Relaxed crystal structures

ScRhB (P-62m), relaxed in r2SCAN:
{"group": "P-62m", "cell": {"a": 6.433, "c": 3.232}, "sites": [["Sc", "3f", 0.4085, 0, 0], ["Rh", "3g", 0.7565, 0, 0.5], ["B", "1a", 0, 0, 0], ["B", "2d", "1/3", "2/3", 0.5]]}

ScRhB (Pmma), relaxed in r2SCAN:
{"group": "Pmma", "cell": {"a": 11.048, "b": 3.268, "c": 6.422}, "sites": [["Sc", "2e", 0.25, 0, 0.135], ["Sc", "4i", 0.0487, 0, 0.7549], ["Rh", "2f", 0.25, 0.5, 0.7857], ["Rh", "4j", 0.1284, 0.5, 0.4181], ["B", "2e", 0.25, 0, 0.5385], ["B", "4j", 0.0748, 0.5, 0.046]]}

ScRhB (Cmcm), relaxed in r2SCAN:
{"group": "Cmcm", "cell": {"a": 3.543, "b": 14.28, "c": 3.101}, "sites": [["Sc", "4c", 0, 0.3998, 0.25], ["Rh", "4c", 0, 0.1903, 0.25], ["B", "4c", 0, 0.0291, 0.25]]}

ScRhB (P-62m), relaxed in r2SCAN:
{"group": "P-62m", "cell": {"a": 9.062, "c": 3.257}, "sites": [["Sc", "3f", 0.423, 0, 0], ["Sc", "3f", 0.7933, 0, 0], ["Rh", "6k", 0.4727, 0.274, 0.5], ["B", "1b", 0, 0, 0.5], ["B", "3g", 0.2014, 0, 0.5], ["B", "2c", "1/3", "2/3", 0]]}

ScRhB (Pbam), relaxed in r2SCAN:
{"group": "Pbam", "cell": {"a": 9.018, "b": 15.77, "c": 3.262}, "sites": [["Sc", "4g", 0.316, 0.2085, 0], ["Sc", "4g", 0.0024, 0.1031, 0], ["Sc", "4g", 0.685, 0.008, 0], ["Rh", "4h", 0.0654, 0.2357, 0.5], ["Rh", "4h", 0.2699, 0.3594, 0.5], ["Rh", "4h", 0.9782, 0.4004, 0.5], ["B", "4h", 0.1002, 0.0014, 0.5], ["B", "4h", 0.2079, 0.0958, 0.5], ["B", "4g", 0.1052, 0.3303, 0]]}

ScRhB (P2/m), relaxed in r2SCAN:
{"group": "P2/m", "cell": {"a": 15.726, "b": 3.269, "c": 9.03, "beta": 90.44}, "sites": [["Sc", "1a", 0, 0, 0], ["Sc", "1g", 0.5, 0, 0.5], ["Sc", "2m", 0.0957, 0, 0.3198], ["Sc", "2m", 0.1072, 0, 0.6865], ["Sc", "2m", 0.2031, 0, 0.0091], ["Sc", "2m", 0.3088, 0, 0.3253], ["Sc", "2m", 0.3951, 0, 0.8259], ["Rh", "1f", 0, 0.5, 0.5], ["Rh", "1e", 0.5, 0.5, 0], ["Rh", "2n", 0.1995, 0.5, 0.4844], ["Rh", "2n", 0.3646, 0.5, 0.5721], ["Rh", "2n", 0.2409, 0.5, 0.7762], ["Rh", "2n", 0.4591, 0.5, 0.2808], ["Rh", "2n", 0.335, 0.5, 0.0743], ["B", "2n", 0.0992, 0.5, 0.109], ["B", "2n", -0.0029, 0.5, 0.1993], ["B", "2n", 0.0999, 0.5, 0.9032], ["B", "2n", 0.1983, 0.5, 0.2135], ["B", "2m", 0.272, 0, 0.615], ["B", "2m", 0.4292, 0, 0.1248]]}

ScRhB (P2/m), relaxed in r2SCAN:
{"group": "P2/m", "cell": {"a": 11.274, "b": 3.281, "c": 6.391, "beta": 98.77}, "sites": [["Sc", "2m", 0.4053, 0, 0.279], ["Sc", "2m", 0.3192, 0, 0.7586], ["Sc", "2m", 0.1082, 0, 0.3213], ["Rh", "1b", 0, 0.5, 0], ["Rh", "1e", 0.5, 0.5, 0], ["Rh", "2n", 0.2365, 0.5, 0.0736], ["Rh", "2n", 0.1178, 0.5, 0.67], ["B", "2m", 0.1196, 0, 0.9009], ["B", "2n", 0.2842, 0.5, 0.4561], ["B", "2n", 0.4369, 0.5, 0.5702]]}

ScPdB (Pmmm), relaxed in r2SCAN:
{"group": "Pmmm", "cell": {"a": 3.51, "b": 3.156, "c": 14.522}, "sites": [["Sc", "1a", 0, 0, 0], ["Sc", "2r", 0, 0.5, 0.192], ["Sc", "1d", 0.5, 0, 0.5], ["Pd", "2s", 0.5, 0, 0.2863], ["Pd", "2r", 0, 0.5, 0.3981], ["B", "2t", 0.5, 0.5, 0.0629], ["B", "2s", 0.5, 0, 0.1214]]}

ScPdB (Pmmm), relaxed in r2SCAN:
{"group": "Pmmm", "cell": {"a": 3.52, "b": 3.154, "c": 28.909}, "sites": [["Sc", "1a", 0, 0, 0], ["Sc", "2r", 0, 0.5, 0.0942], ["Sc", "2q", 0, 0, 0.1908], ["Sc", "2t", 0.5, 0.5, 0.3451], ["Sc", "1c", 0, 0, 0.5], ["Pd", "2t", 0.5, 0.5, 0.2378], ["Pd", "2q", 0, 0, 0.2938], ["Pd", "2q", 0, 0, 0.3952], ["Pd", "2t", 0.5, 0.5, 0.4502], ["B", "2t", 0.5, 0.5, 0.0314], ["B", "2s", 0.5, 0, 0.0625], ["B", "2s", 0.5, 0, 0.1254], ["B", "2t", 0.5, 0.5, 0.1549]]}

ScPdB (Cmcm), relaxed in r2SCAN:
{"group": "Cmcm", "cell": {"a": 3.521, "b": 43.414, "c": 3.152}, "sites": [["Sc", "4c", 0, 0.4688, 0.25], ["Sc", "4c", 0, 0.5958, 0.25], ["Sc", "4c", 0, 0.8015, 0.25], ["Pd", "4c", 0, 0.873, 0.25], ["Pd", "4c", 0, 0.6644, 0.25], ["Pd", "4c", 0, 0.7317, 0.25], ["B", "4c", 0, 0.0104, 0.25], ["B", "4c", 0, 0.0523, 0.25], ["B", "4c", 0, 0.9282, 0.25]]}

TiSiB (Pmmm), relaxed in r2SCAN:
{"group": "Pmmm", "cell": {"a": 3.307, "b": 3.045, "c": 13.287}, "sites": [["Ti", "1a", 0, 0, 0], ["Ti", "2r", 0, 0.5, 0.1895], ["Ti", "1d", 0.5, 0, 0.5], ["Si", "2s", 0.5, 0, 0.2966], ["Si", "2r", 0, 0.5, 0.3925], ["B", "2t", 0.5, 0.5, 0.0667], ["B", "2s", 0.5, 0, 0.1323]]}

ScPdB (Fmmm), relaxed in r2SCAN:
{"group": "Fmmm", "cell": {"a": 7.044, "b": 6.27, "c": 28.998}, "sites": [["Sc", "8h", 0, 0.2509, 0], ["Sc", "8i", 0, 0, 0.093], ["Sc", "8i", 0, 0, 0.4032], ["Sc", "8i", 0, 0, 0.2057], ["Pd", "16j", 0.25, 0.25, 0.1463], ["Pd", "8i", 0, 0, 0.3015], ["Pd", "8f", 0.25, 0.25, 0.25], ["B", "16n", 0.2507, 0, 0.0314], ["B", "16j", 0.25, 0.25, 0.061]]}

ScPdB (P-62m), relaxed in r2SCAN:
{"group": "P-62m", "cell": {"a": 8.954, "c": 3.489}, "sites": [["Sc", "3f", 0.414, 0, 0], ["Sc", "3f", 0.8009, 0, 0], ["Pd", "6k", 0.4711, 0.2743, 0.5], ["B", "1b", 0, 0, 0.5], ["B", "3g", 0.2009, 0, 0.5], ["B", "2c", "1/3", "2/3", 0]]}

ScPdB (Cmmm), relaxed in r2SCAN:
{"group": "Cmmm", "cell": {"a": 6.248, "b": 28.625, "c": 3.562}, "sites": [["Sc", "4g", 0.2505, 0, 0], ["Sc", "4i", 0, 0.0937, 0], ["Sc", "4i", 0, 0.4019, 0], ["Sc", "4i", 0, 0.2053, 0], ["Pd", "8q", 0.2462, 0.1481, 0.5], ["Pd", "4i", 0, 0.3007, 0], ["Pd", "4f", 0.25, 0.25, 0.5], ["B", "4j", 0, 0.0316, 0.5], ["B", "4j", 0, 0.4681, 0.5], ["B", "8q", 0.2508, 0.0618, 0.5]]}
